Relaxed structures from a DFT study of these cases:
- the reaction Zr(CH3COO)3* + CH3COOH(g) → Zr(CH3COO)4* + H* (on O) at a top Zr atom (originally bonded to 6 O) on bare monoclinic ZrO2(-111)
- the reaction Zr(CH3COO)4* + 4 H* (on O) → Zr vacancy holding 4 H + Zr(CH3COO)4(g) at a top Zr atom (originally bonded to 6 O) on bare monoclinic ZrO2(-111)
- the reaction Zr* + 4 CH3COOH(g) → Zr vacancy holding 4 H + Zr(CH3COO)4(g) at a top Zr atom (originally bonded to 6 O) on bare monoclinic ZrO2(-111)
- the etch reaction ZrO2(s) + 4 CH3COOH(g) → Zr(CH3COO)4(g) + 2 H2O(g) of bulk ZrO2 (P21/c)
- a top Zr atom (originally bonded to 6 O) carrying 3 CH3COO (the surface has 3 H on its O atoms) on bare monoclinic ZrO2(-111)
- a top Zr atom (originally bonded to 6 O) carrying 4 CH3COO (the surface has 4 H on its O atoms) on bare monoclinic ZrO2(-111)

They can include metastable forms and reference structures, such as a clean host or a free molecule. Learned potentials proposed many of the starting structures, and made any amorphous part.

A slab (C8H16O80Zr36), relaxed in r2SCAN+rVV10 with the first 36 atoms held:
140
Lattice="11.9703 0 0 -4.9808 11.1149 0 0 0 27.5" pbc="T T F"
O 8.003 3.232 6
O 2.352 6.937 6
O -3.298 10.642 6
O 10.682 0.442 6.446
O 5.031 4.147 6.446
O -0.619 7.852 6.446
O 4.436 0.532 6.537
O -1.214 4.237 6.537
O 5.106 7.942 6.537
O 8.232 0.659 6.926
Zr 9.528 2.347 6.899
O 2.582 4.364 6.926
Zr 3.877 6.052 6.899
O -3.069 8.069 6.926
Zr -1.773 9.757 6.899
O 1.8 2.027 7.142
O 8.12 5.732 7.142
O 2.47 9.437 7.142
Zr 3.832 2.599 7.155
Zr -1.819 6.304 7.155
Zr 4.501 10.009 7.155
Zr 6.307 0.128 7.431
Zr 0.589 0.353 7.428
Zr 0.657 3.833 7.431
Zr 6.909 4.058 7.428
Zr 6.976 7.538 7.431
Zr 1.258 7.763 7.428
O 5.876 2.143 7.948
O 0.226 5.848 7.948
O 6.546 9.553 7.948
O -0.562 2.257 8.149
O 5.758 5.962 8.149
O 0.108 9.667 8.149
O 8.593 3.098 8.498
O 2.943 6.803 8.498
O -2.708 10.508 8.498
O 3.783 2.971 9.127
O -1.879 6.663 9.143
O 4.432 10.354 9.163
O 6.714 0.181 9.517
O 1.035 3.927 9.517
O 7.353 7.633 9.515
O 0.928 7.725 9.737
O 0.249 0.302 9.75
O 6.565 4.012 9.753
Zr 5.565 2.062 10.051
Zr -0.124 5.774 10.092
Zr 6.186 9.494 10.072
O 4.275 0.47 10.217
Zr -0.276 2.302 10.324
O -1.396 4.172 10.257
Zr 6.051 6.014 10.273
O 4.912 7.877 10.259
Zr 0.406 9.704 10.288
Zr 8.612 3.572 10.515
Zr 2.948 7.267 10.509
Zr -2.674 11.006 10.46
O 9.722 1.715 10.572
O 4.09 5.445 10.583
O -1.555 9.147 10.573
Zr 2.792 3.869 10.739
Zr 8.476 0.134 10.839
Zr -2.82 7.539 10.768
O 1.861 1.901 11.011
O 8.107 5.623 11.05
O 2.464 9.273 11.141
O 7.282 1.921 11.315
O 1.629 5.688 11.322
O -3.987 9.386 11.298
O 4.552 2.981 11.626
O -1.09 6.678 11.69
O 5.248 10.349 11.724
O -0.228 2.533 12.322
O 6.088 6.464 12.335
O 0.402 10.13 12.345
O 8.692 3.677 12.584
O -2.389 11.086 12.592
O 3.229 7.297 12.692
O 2.444 3.765 12.864
O -3.198 7.443 12.902
O 8.112 0.022 12.994
H 10.511 2.083 13.103
Zr 1.449 1.77 13.171
Zr 7.829 5.439 13.222
Zr 2.159 9.168 13.279
Zr -3.637 9.466 13.359
Zr 7.698 2.116 13.495
Zr 1.996 5.725 13.548
Zr 4.501 3.279 13.592
O 0.863 7.599 13.619
O 0.3 0.117 13.749
O 5.69 1.491 13.686
O 9.883 1.697 13.802
O 6.47 3.898 13.75
Zr -1.163 7.057 13.76
Zr 5.048 7.228 13.842
Zr 5.213 10.647 13.812
Zr -0.611 11.02 13.815
O 6.438 8.838 13.892
O 0.02 5.205 14.001
O 4.045 5.332 14.189
O -1.765 9.187 14.235
O -2.393 5.454 14.295
O 3.283 1.719 14.357
O 3.946 9.041 14.367
O 0.64 2.735 14.862
O 1.025 10.125 14.922
O 6.654 6.317 14.959
Zr -1.122 4.003 15.192
O 8.545 3.324 15.431
H 6.391 5.51 15.416
H 1.563 10.775 15.4
H 1.197 2.79 15.644
O 7.586 1.381 15.652
O 1.978 5.935 15.713
O 10.409 0.058 15.927
O -1.133 7.063 16.009
C 8.092 2.404 16.193
H 1.079 0.388 16.607
C 11.031 0.97 16.551
O 10.701 2.185 16.561
O 0.463 4.591 16.672
C 1.309 5.528 16.702
C -1.841 6.431 16.843
O -1.973 5.175 16.85
C 0.274 0.546 17.333
H 8.406 7.493 17.393
C 8.051 2.576 17.673
H 7.088 10.709 17.833
H 7.032 2.865 17.945
C -2.612 7.221 17.86
H 1.202 7.245 17.916
H 0.579 1.315 18.04
H 8.742 3.351 17.989
C 1.561 6.218 18.013
H -2.085 8.139 18.111
H 8.268 1.626 18.159
H 2.631 6.27 18.211
H -2.823 6.628 18.747
H 1.041 5.719 18.827

A slab (C8H16O80Zr36), relaxed in r2SCAN+rVV10 with the first 36 atoms held:
140
Lattice="11.9703 0 0 -4.9808 11.1149 0 0 0 27.5" pbc="T T F"
O 8.003 3.232 6
O 2.352 6.937 6
O -3.298 10.642 6
O 10.682 0.442 6.446
O 5.031 4.147 6.446
O -0.619 7.852 6.446
O 4.436 0.532 6.537
O -1.214 4.237 6.537
O 5.106 7.942 6.537
O 8.232 0.659 6.926
Zr 9.528 2.347 6.899
O 2.582 4.364 6.926
Zr 3.877 6.052 6.899
O -3.069 8.069 6.926
Zr -1.773 9.757 6.899
O 1.8 2.027 7.142
O 8.12 5.732 7.142
O 2.47 9.437 7.142
Zr 3.832 2.599 7.155
Zr -1.819 6.304 7.155
Zr 4.501 10.009 7.155
Zr 6.307 0.128 7.431
Zr 0.589 0.353 7.428
Zr 0.657 3.833 7.431
Zr 6.909 4.058 7.428
Zr 6.976 7.538 7.431
Zr 1.258 7.763 7.428
O 5.876 2.143 7.948
O 0.226 5.848 7.948
O 6.546 9.553 7.948
O -0.562 2.257 8.149
O 5.758 5.962 8.149
O 0.108 9.667 8.149
O 8.593 3.098 8.498
O 2.943 6.803 8.498
O -2.708 10.508 8.498
O 3.783 2.971 9.127
O -1.878 6.661 9.141
O 4.43 10.354 9.164
O 6.714 0.182 9.518
O 1.036 3.926 9.516
O 7.352 7.632 9.515
O 0.249 0.303 9.749
O 0.928 7.724 9.735
O 6.566 4.01 9.754
Zr 5.568 2.06 10.054
Zr -0.121 5.772 10.087
Zr 6.18 9.496 10.073
O 4.272 0.472 10.213
Zr -0.277 2.302 10.326
O -1.395 4.171 10.262
Zr 6.054 6.011 10.276
O 4.916 7.874 10.265
Zr 0.406 9.703 10.285
Zr 8.611 3.569 10.52
Zr 2.949 7.265 10.507
Zr -2.675 11.008 10.458
O 9.722 1.713 10.568
O 4.091 5.444 10.582
O -1.556 9.148 10.577
Zr 2.795 3.868 10.739
Zr 8.473 0.137 10.846
Zr -2.826 7.54 10.759
O 1.858 1.901 11.015
O 8.111 5.621 11.051
O 2.467 9.27 11.136
O 7.286 1.921 11.319
O 1.63 5.688 11.321
O -3.991 9.391 11.293
O 4.557 2.982 11.629
O -1.086 6.683 11.681
O 5.239 10.347 11.729
O -0.235 2.529 12.326
O 6.092 6.445 12.341
O 0.416 10.146 12.328
O 8.693 3.681 12.595
O -2.391 11.086 12.594
O 3.231 7.297 12.688
O 2.445 3.764 12.861
O -3.204 7.445 12.883
O 8.089 0.005 13.009
H 10.505 2.077 13.11
Zr 1.442 1.774 13.175
Zr 7.838 5.438 13.235
Zr 2.166 9.172 13.273
Zr -3.646 9.464 13.353
Zr 7.701 2.114 13.519
Zr 2.001 5.724 13.543
Zr 4.505 3.272 13.596
O 0.875 7.591 13.62
O 5.692 1.471 13.669
Zr -1.161 7.069 13.729
O 0.297 0.116 13.757
O 9.858 1.657 13.771
O 6.477 3.886 13.779
Zr 5.049 7.221 13.844
Zr 5.204 10.637 13.821
Zr -0.616 11.028 13.794
O 6.438 8.829 13.892
O 0.026 5.212 13.997
O 4.043 5.326 14.191
O -1.779 9.178 14.233
O -2.379 5.51 14.317
O 3.279 1.727 14.358
O 3.947 9.024 14.371
O 0.638 2.754 14.864
O 0.913 10.016 14.926
O 6.652 6.313 14.966
Zr -1.096 4.057 15.234
O 8.646 3.426 15.428
H 6.385 5.503 15.416
H 0.594 9.271 15.451
O 7.56 1.554 15.692
H 1.189 2.759 15.652
O 1.996 5.981 15.719
O 10.403 0.074 15.928
O -0.995 7.139 16.001
C 8.125 2.549 16.206
C 11.037 0.983 16.543
H 1.082 0.394 16.56
O 10.712 2.2 16.56
O 0.52 4.596 16.686
C 1.393 5.51 16.719
O -1.885 5.291 16.877
C -1.706 6.541 16.859
C 0.293 0.555 17.304
H -3.385 7.645 17.459
C 8.085 2.76 17.683
H 7.114 10.719 17.807
H 7.083 3.119 17.938
C -2.421 7.361 17.893
H 0.616 1.321 18.005
H 8.818 3.498 17.993
C 1.735 6.088 18.064
H 2.762 6.447 18.085
H -1.869 8.272 18.113
H 8.235 1.81 18.192
H 1.077 6.947 18.225
H -2.611 6.783 18.794
H 1.549 5.365 18.855

A slab (C8H16O80Zr36), relaxed in r2SCAN+rVV10 with the first 36 atoms held:
140
Lattice="11.9703 0 0 -4.9808 11.1149 0 0 0 27.5" pbc="T T F"
O 8.003 3.232 6
O 2.352 6.937 6
O -3.298 10.642 6
O 10.682 0.442 6.446
O 5.031 4.147 6.446
O -0.619 7.852 6.446
O 4.436 0.532 6.537
O -1.214 4.237 6.537
O 5.106 7.942 6.537
O 8.232 0.659 6.926
Zr 9.528 2.347 6.899
O 2.582 4.364 6.926
Zr 3.877 6.052 6.899
O -3.069 8.069 6.926
Zr -1.773 9.757 6.899
O 1.8 2.027 7.142
O 8.12 5.732 7.142
O 2.47 9.437 7.142
Zr 3.832 2.599 7.155
Zr -1.819 6.304 7.155
Zr 4.501 10.009 7.155
Zr 6.307 0.128 7.431
Zr 0.589 0.353 7.428
Zr 0.657 3.833 7.431
Zr 6.909 4.058 7.428
Zr 6.976 7.538 7.431
Zr 1.258 7.763 7.428
O 5.876 2.143 7.948
O 0.226 5.848 7.948
O 6.546 9.553 7.948
O -0.562 2.257 8.149
O 5.758 5.962 8.149
O 0.108 9.667 8.149
O 8.593 3.098 8.498
O 2.943 6.803 8.498
O -2.708 10.508 8.498
O 3.772 2.959 9.13
O -1.881 6.659 9.142
O 4.433 10.357 9.158
O 6.708 0.184 9.52
O 1.038 3.917 9.51
O 7.354 7.632 9.516
O 0.252 0.306 9.731
O 0.924 7.724 9.736
O 6.56 4.011 9.753
Zr 5.57 2.063 10.056
Zr -0.125 5.777 10.093
Zr 6.179 9.491 10.076
O 4.268 0.474 10.224
O -1.387 4.164 10.249
O 4.911 7.874 10.247
Zr -0.285 2.293 10.269
Zr 6.052 6.015 10.278
Zr 0.404 9.703 10.29
Zr 8.611 3.576 10.524
Zr 2.946 7.267 10.51
Zr -2.674 11.007 10.464
O 9.741 1.714 10.563
O 4.092 5.439 10.588
O -1.561 9.151 10.567
Zr 2.794 3.871 10.744
Zr 8.477 0.133 10.838
Zr -2.823 7.54 10.768
O 8.103 5.618 11.049
O 1.79 1.912 11.052
O 2.466 9.272 11.123
O 7.302 1.934 11.306
O 1.629 5.682 11.318
O -3.988 9.398 11.293
O 4.534 2.962 11.627
O -1.086 6.681 11.685
O 5.248 10.345 11.721
O 6.096 6.495 12.335
O 0.402 10.111 12.346
O -0.289 2.531 12.356
O 8.754 3.683 12.584
O -2.354 11.092 12.592
O 3.232 7.306 12.684
H 10.846 2.264 12.863
O 2.437 3.758 12.868
O -3.195 7.453 12.886
O 8.079 0.01 12.963
Zr 1.517 1.754 13.205
Zr 7.829 5.427 13.227
Zr 2.18 9.161 13.272
Zr -3.64 9.465 13.359
Zr 7.762 2.103 13.502
Zr 4.53 3.291 13.594
Zr 1.998 5.725 13.552
O 0.876 7.588 13.63
O 0.304 0.142 13.67
O 5.699 1.489 13.701
O 6.483 3.898 13.655
O 9.807 1.649 13.842
Zr -1.157 7.063 13.761
Zr 5.211 10.75 13.82
Zr -0.581 11.02 13.822
Zr 5.065 7.252 13.851
O 0.008 5.187 13.986
O 6.486 8.852 13.997
O 4.056 5.345 14.15
O -1.771 9.18 14.245
O -2.405 5.497 14.313
O 3.965 9.062 14.347
O 3.287 1.718 14.369
O 0.606 2.699 14.849
O 1.046 10.114 14.925
O 6.675 6.305 14.952
Zr -1.146 3.982 15.168
O 8.541 3.379 15.415
H 7.201 6.957 15.427
H 1.571 10.768 15.41
O 7.513 1.481 15.717
H 1.058 2.609 15.693
O 1.985 5.866 15.711
O 10.502 0.046 15.973
O -1.063 7.071 16.017
C 8.01 2.529 16.208
O 10.667 2.218 16.574
O 0.453 4.533 16.664
C 1.333 5.434 16.701
C 10.662 0.979 16.809
O -1.937 5.188 16.846
C -1.721 6.431 16.885
C 7.894 2.827 17.665
H -2.839 8.06 17.677
H 6.97 3.396 17.805
H 8.725 3.447 17.991
C 1.663 6.051 18.033
H 1.416 7.113 17.977
C -2.271 7.206 18.05
C 10.87 0.55 18.242
H 7.822 1.906 18.239
H 2.735 5.981 18.218
H 11.844 0.059 18.318
H 5.138 10.925 18.516
H -1.438 7.611 18.628
H -2.892 6.582 18.687
H 1.104 5.577 18.836
H 10.843 1.401 18.918

A slab (C8H16O80Zr36), relaxed in r2SCAN+rVV10 with the first 36 atoms held:
140
Lattice="11.9703 0 0 -4.9808 11.1149 0 0 0 27.5" pbc="T T F"
O 8.003 3.232 6
O 2.352 6.937 6
O -3.298 10.642 6
O 10.682 0.442 6.446
O 5.031 4.147 6.446
O -0.619 7.852 6.446
O 4.436 0.532 6.537
O -1.214 4.237 6.537
O 5.106 7.942 6.537
O 8.232 0.659 6.926
Zr 9.528 2.347 6.899
O 2.582 4.364 6.926
Zr 3.877 6.052 6.899
O -3.069 8.069 6.926
Zr -1.773 9.757 6.899
O 1.8 2.027 7.142
O 8.12 5.732 7.142
O 2.47 9.437 7.142
Zr 3.832 2.599 7.155
Zr -1.819 6.304 7.155
Zr 4.501 10.009 7.155
Zr 6.307 0.128 7.431
Zr 0.589 0.353 7.428
Zr 0.657 3.833 7.431
Zr 6.909 4.058 7.428
Zr 6.976 7.538 7.431
Zr 1.258 7.763 7.428
O 5.876 2.143 7.948
O 0.226 5.848 7.948
O 6.546 9.553 7.948
O -0.562 2.257 8.149
O 5.758 5.962 8.149
O 0.108 9.667 8.149
O 8.593 3.098 8.498
O 2.943 6.803 8.498
O -2.708 10.508 8.498
O 3.764 2.973 9.137
O -1.873 6.673 9.131
O 4.441 10.365 9.142
O 6.696 0.204 9.509
O 1.042 3.909 9.506
O 7.367 7.616 9.516
O 0.26 0.316 9.723
O 6.568 4.017 9.749
O 0.914 7.722 9.737
Zr 6.204 9.471 10.032
Zr 5.557 2.072 10.057
Zr -0.119 5.77 10.078
O 4.244 0.49 10.176
O -1.4 4.155 10.219
O 4.93 7.874 10.231
Zr -0.286 2.292 10.254
Zr 6.051 6.001 10.301
Zr 0.405 9.703 10.29
Zr 8.607 3.561 10.537
Zr 2.949 7.304 10.518
Zr -2.674 11.04 10.492
O 9.745 1.708 10.599
O 4.102 5.44 10.604
O -1.555 9.16 10.637
Zr 8.426 0.144 10.797
Zr 2.792 3.87 10.758
Zr -2.821 7.543 10.751
O 1.745 1.925 11.124
O 8.14 5.58 11.091
O 2.465 9.302 11.092
O 7.284 1.963 11.301
O 1.654 5.685 11.287
O -3.996 9.417 11.281
O 4.542 2.974 11.646
O -1.126 6.617 11.649
O 5.248 10.334 11.651
O -0.25 2.734 12.32
O 6.152 6.476 12.346
O 0.439 10.301 12.277
O 2.567 0.031 12.629
H -1.051 3.1 12.726
O 8.847 3.604 12.671
O 3.33 7.313 12.656
O 8.136 0.068 12.907
O 2.446 3.795 12.902
O -3.169 7.484 12.862
Zr 1.457 1.847 13.324
Zr 7.957 5.449 13.276
O 0.865 7.653 13.256
Zr -3.601 9.511 13.339
Zr 2.096 9.277 13.368
Zr 2.073 5.806 13.467
Zr 7.728 2.104 13.574
Zr 4.547 3.312 13.615
Zr 5.24 10.556 13.624
O 5.74 1.563 13.747
O 6.577 3.934 13.73
Zr -1.107 7.172 13.673
O 0.271 0.176 13.771
Zr 5.088 7.214 13.845
O 6.493 8.845 13.888
Zr -0.51 11.026 13.863
O 0.187 5.365 14.067
O 4.111 5.325 14.192
O -1.757 9.197 14.199
O 9.711 1.34 14.292
O 4.009 9.079 14.331
O 3.277 1.787 14.37
O -2.286 5.617 14.406
H 10.413 1.907 14.646
O 0.973 10.07 14.789
O 0.24 2.799 14.926
O 6.732 6.329 14.959
H 6.468 5.548 15.459
O 2.256 6.723 15.456
H 0.224 2.141 15.698
O 9.296 3.487 15.739
Zr -0.774 4.603 15.682
O 7.53 2.187 15.784
O -0.803 7.198 15.891
C 8.402 2.87 16.39
C 1.681 6.423 16.54
O 0.999 5.369 16.703
C -1.622 7.016 16.857
O 0.03 1.298 16.999
H -3.245 8.336 16.99
O -1.872 5.849 17.24
H 1.595 8.377 17.335
H -1.688 9.094 17.345
O -0.581 3.391 17.486
C -2.282 8.195 17.49
C 1.85 7.374 17.684
C -0.27 2.194 17.812
C 8.349 2.942 17.884
H 2.899 7.394 17.986
H 7.313 2.913 18.217
H 8.844 2.05 18.278
H 8.873 3.82 18.25
H 1.231 7.082 18.529
H -2.479 8.007 18.544
C -0.247 1.893 19.29
H 11.545 0.834 19.465
H 0.75 2.136 19.666
H -0.965 2.509 19.828

A slab (C8H16O80Zr36), relaxed in r2SCAN+rVV10 with the first 36 atoms held:
140
Lattice="11.9703 0 0 -4.9808 11.1149 0 0 0 27.5" pbc="T T F"
O 8.003 3.232 6
O 2.352 6.937 6
O -3.298 10.642 6
O 10.682 0.442 6.446
O 5.031 4.147 6.446
O -0.619 7.852 6.446
O 4.436 0.532 6.537
O -1.214 4.237 6.537
O 5.106 7.942 6.537
O 8.232 0.659 6.926
Zr 9.528 2.347 6.899
O 2.582 4.364 6.926
Zr 3.877 6.052 6.899
O -3.069 8.069 6.926
Zr -1.773 9.757 6.899
O 1.8 2.027 7.142
O 8.12 5.732 7.142
O 2.47 9.437 7.142
Zr 3.832 2.599 7.155
Zr -1.819 6.304 7.155
Zr 4.501 10.009 7.155
Zr 6.307 0.128 7.431
Zr 0.589 0.353 7.428
Zr 0.657 3.833 7.431
Zr 6.909 4.058 7.428
Zr 6.976 7.538 7.431
Zr 1.258 7.763 7.428
O 5.876 2.143 7.948
O 0.226 5.848 7.948
O 6.546 9.553 7.948
O -0.562 2.257 8.149
O 5.758 5.962 8.149
O 0.108 9.667 8.149
O 8.593 3.098 8.498
O 2.943 6.803 8.498
O -2.708 10.508 8.498
O 3.767 2.964 9.124
O -1.892 6.628 9.132
O 4.432 10.381 9.152
O 6.703 0.182 9.522
O 1.048 3.901 9.525
O 7.357 7.624 9.513
O 6.57 4.017 9.739
O 0.926 7.717 9.732
O 0.264 0.329 9.754
Zr 5.56 2.065 10.065
Zr -0.102 5.76 10.063
Zr 6.162 9.507 10.075
O 4.266 0.458 10.223
O 4.901 7.886 10.199
O -1.391 4.169 10.271
Zr 6.047 6.016 10.266
Zr 0.41 9.699 10.274
Zr -0.279 2.314 10.351
Zr 8.606 3.555 10.499
Zr 2.949 7.299 10.517
O -1.585 9.143 10.515
Zr -2.668 10.993 10.47
O 9.751 1.72 10.587
O 4.109 5.445 10.597
Zr -2.827 7.556 10.739
Zr 8.475 0.122 10.838
Zr 2.85 3.857 10.764
O 1.822 1.887 11.115
O 8.1 5.593 11.09
O 2.444 9.299 11.133
O 7.321 1.958 11.291
O 1.648 5.667 11.314
O -4.025 9.4 11.291
O 4.518 2.905 11.596
O -1.071 6.729 11.603
O 5.224 10.336 11.717
O 6.107 6.606 12.296
O 0.316 10.024 12.327
O -0.221 2.713 12.422
O 8.904 3.626 12.627
O 3.237 7.273 12.638
O -2.372 10.981 12.636
O -3.126 7.552 12.878
O 8.097 0.075 12.971
O 2.603 3.796 12.95
Zr 1.51 1.75 13.201
Zr 7.727 5.459 13.206
O 6.447 3.901 13.334
Zr -3.732 9.494 13.336
Zr 2.068 9.226 13.377
Zr 7.713 2.089 13.514
O -0.03 5.164 13.534
Zr 1.918 5.738 13.488
O 0.261 0.21 13.634
O 5.693 1.467 13.599
Zr 4.549 3.147 13.699
Zr -1.133 6.94 13.651
O 0.891 7.531 13.746
Zr 5.026 7.41 13.792
O 6.44 8.927 13.944
Zr 5.168 10.786 13.881
Zr -0.502 10.986 13.874
Zr -1.387 3.628 13.993
O 9.759 1.692 14.095
O -2.434 5.479 14.1
O 3.914 9.106 14.303
O 3.261 1.625 14.384
O 3.8 5.877 14.6
O -1.862 9.194 14.565
O 0.958 10.076 14.814
O 0.631 2.81 14.916
O 6.548 6.279 14.869
O 8.3 3.568 15.256
H 4.042 5.243 15.321
H 6.255 5.53 15.413
O 1.75 4.644 15.524
H -1.749 8.934 15.489
O 7.386 1.64 15.709
O 4.869 3.829 15.662
C 1.267 3.531 15.797
O -0.931 6.692 15.852
O 5.469 10.822 15.915
C 7.828 2.745 16.119
O -1.111 4.458 16.068
H 4.581 3.322 16.424
C -1.041 5.626 16.536
C 10.035 0.286 17.009
H 2.124 2.099 17.051
C 1.414 2.928 17.146
H 3.085 10.584 17.053
O 10.496 1.336 17.437
H 0.459 2.491 17.446
C 7.837 3.105 17.561
H 7.684 4.176 17.684
C 3.95 10.652 17.716
H 8.829 2.839 17.941
H 1.788 3.654 17.864
H 4.279 9.632 17.925
C -1.056 5.779 18.031
H 7.09 2.532 18.105
H -0.122 6.247 18.346
H -1.863 6.454 18.319
H -1.177 4.816 18.52
H 8.654 0.035 18.642

A slab (C8H16O80Zr36), relaxed in r2SCAN+rVV10 with the first 36 atoms held:
140
Lattice="11.9703 0 0 -4.9808 11.1149 0 0 0 27.5" pbc="T T F"
O 8.003 3.232 6
O 2.352 6.937 6
O -3.298 10.642 6
O 10.682 0.442 6.446
O 5.031 4.147 6.446
O -0.619 7.852 6.446
O 4.436 0.532 6.537
O -1.214 4.237 6.537
O 5.106 7.942 6.537
O 8.232 0.659 6.926
Zr 9.528 2.347 6.899
O 2.582 4.364 6.926
Zr 3.877 6.052 6.899
O -3.069 8.069 6.926
Zr -1.773 9.757 6.899
O 1.8 2.027 7.142
O 8.12 5.732 7.142
O 2.47 9.437 7.142
Zr 3.832 2.599 7.155
Zr -1.819 6.304 7.155
Zr 4.501 10.009 7.155
Zr 6.307 0.128 7.431
Zr 0.589 0.353 7.428
Zr 0.657 3.833 7.431
Zr 6.909 4.058 7.428
Zr 6.976 7.538 7.431
Zr 1.258 7.763 7.428
O 5.876 2.143 7.948
O 0.226 5.848 7.948
O 6.546 9.553 7.948
O -0.562 2.257 8.149
O 5.758 5.962 8.149
O 0.108 9.667 8.149
O 8.593 3.098 8.498
O 2.943 6.803 8.498
O -2.708 10.508 8.498
O 3.768 2.965 9.126
O -1.895 6.626 9.131
O 4.434 10.376 9.148
O 6.702 0.187 9.521
O 1.051 3.901 9.529
O 7.358 7.627 9.511
O 6.572 4.019 9.74
O 0.92 7.711 9.73
O 0.264 0.329 9.762
Zr 5.556 2.07 10.062
Zr -0.1 5.759 10.059
Zr 6.173 9.502 10.062
O 4.264 0.46 10.22
O 4.903 7.887 10.201
O -1.384 4.163 10.271
Zr 6.047 6.014 10.267
Zr 0.408 9.696 10.272
Zr -0.282 2.32 10.381
Zr 8.617 3.562 10.506
Zr 2.949 7.299 10.516
O -1.587 9.142 10.518
Zr -2.669 10.996 10.472
O 9.75 1.718 10.586
O 4.108 5.446 10.6
Zr -2.825 7.552 10.74
Zr 8.465 0.122 10.819
Zr 2.85 3.857 10.768
O 1.82 1.891 11.122
O 8.101 5.599 11.084
O 2.442 9.29 11.111
O 7.325 1.968 11.287
O 1.645 5.665 11.319
O -4.025 9.394 11.297
O 4.528 2.911 11.6
O -1.078 6.712 11.597
O 5.227 10.336 11.702
O 6.109 6.601 12.296
O 0.318 10.027 12.319
O -0.218 2.706 12.469
O 8.914 3.663 12.638
O 3.235 7.283 12.643
O -2.379 10.987 12.631
O 8.048 0.037 12.929
O -3.125 7.534 12.891
O 2.604 3.795 12.952
Zr 1.507 1.756 13.209
Zr 7.755 5.461 13.206
Zr -3.726 9.496 13.343
O 6.461 3.905 13.37
Zr 2.062 9.224 13.37
Zr 7.711 2.087 13.469
Zr 1.909 5.735 13.481
O 5.695 1.468 13.607
O -0.051 5.135 13.576
Zr -1.138 6.905 13.646
O 0.27 0.208 13.686
Zr 4.555 3.151 13.704
O 0.878 7.517 13.715
Zr 5.034 7.403 13.787
Zr 5.146 10.769 13.797
O 9.732 1.648 13.881
O 6.438 8.929 13.939
Zr -0.508 10.984 13.87
Zr -1.402 3.58 14.16
O -2.438 5.463 14.178
O 3.924 9.116 14.31
O 3.268 1.628 14.389
O 3.829 5.839 14.557
O -1.883 9.242 14.569
O 0.943 10.055 14.807
O 0.718 2.869 14.947
O 6.56 6.287 14.874
O 8.396 3.487 15.252
H 4.05 5.228 15.303
H 6.263 5.534 15.41
O 1.787 4.73 15.543
H -1.728 8.9 15.461
O 7.465 1.562 15.692
O 4.863 3.805 15.686
C 1.346 3.601 15.813
O -0.94 6.873 15.849
O 5.438 10.99 15.899
C 7.922 2.65 16.108
O -1.021 4.647 16.179
O 10.553 2.074 16.378
H 4.549 3.267 16.417
C -0.969 5.832 16.583
C 10.472 0.877 16.696
H 2.071 2.07 17.062
C 1.533 3.015 17.169
C 7.875 3.048 17.543
H 0.541 2.785 17.563
H 7.076 3.785 17.655
H 8.82 3.517 17.81
H 2.072 3.696 17.822
C -0.916 6.071 18.069
C 10.424 0.505 18.162
H 7.666 2.189 18.176
H -0.021 6.649 18.304
H -1.776 6.672 18.368
H 6.262 10.935 18.389
H 4.515 11.078 18.356
H -0.912 5.132 18.616
H 10.483 1.386 18.798
